Relaxed structures from a DFT study of gaseous CrO2H2; name: dihydridodioxochromium

They can include metastable forms and fragments. An ion may have rearranged or come apart. Learned potentials proposed many of the starting structures.

The neutral form of Cr(O)2H2 (1 Cr, 2 H and 2 O atoms, singlet), relaxed in ωB97X-D3(BJ):
5
pbc="F F F"
Cr -0.016 -0.045 -0.004
O -0.216 1.046 -1.063
O 0.765 0.471 1.209
H 0.922 -1.107 -0.676
H -1.454 -0.366 0.534

The cation of Cr(O)2H2 (1 Cr, 2 H and 2 O atoms, charge +1, doublet), relaxed in ωB97X-D3(BJ):
5
pbc="F F F"
Cr -0.084 -0.655 -0.449
O 0.064 0.175 -1.688
O -0.636 0.107 0.931
H 1.405 -0.626 -0.09
H -0.75 0.999 1.298

The anion of Cr(O)2H2 (1 Cr, 2 H and 2 O atoms, charge -1, doublet), relaxed in ωB97X-D3(BJ):
5
pbc="F F F"
Cr 0.051 0.131 0.016
O -0.194 1.171 -1.16
O 0.822 0.459 1.366
H 0.669 -1.207 -0.609
H -1.348 -0.554 0.387

The neutral form of Cr(O)H2 (1 Cr, 2 H and 1 O atoms, triplet), relaxed in ωB97X-D3(BJ):
4
pbc="F F F"
Cr -0.01 0.009 0.009
O 0.765 -0.871 -0.967
H -0.012 1.609 -0.293
H -0.742 -0.747 1.252

The cation of Cr(O)H2 (1 Cr, 2 H and 1 O atoms, charge +1, quartet), relaxed in ωB97X-D3(BJ):
4
pbc="F F F"
Cr -0.477 0.723 0.217
O 0.569 1.329 1.184
H 0.115 -0.833 -0.992
H -0.207 -1.219 -0.409

The anion of Cr(O)H2 (1 Cr, 2 H and 1 O atoms, charge -1, quartet), relaxed in ωB97X-D3(BJ):
4
pbc="F F F"
Cr 0.005 -0.004 -0.004
O 0.952 -0.902 -0.953
H -0.097 1.687 -0.307
H -0.859 -0.781 1.264

The neutral form of Cr(O)2H (1 Cr, 1 H and 2 O atoms, doublet), relaxed in ωB97X-D3(BJ):
4
pbc="F F F"
Cr -0.303 -0.013 -0.268
O 0.824 -0.907 -0.852
O 0.015 1.492 -0.06
H -0.537 -0.571 1.18

The anion of Cr(O)2H (1 Cr, 1 H and 2 O atoms, charge -1, triplet), relaxed in ωB97X-D3(BJ):
4
pbc="F F F"
Cr 0.037 0.034 -0.063
O 0.843 -0.999 -1.004
O -0.15 1.631 -0.176
H -0.73 -0.667 1.243
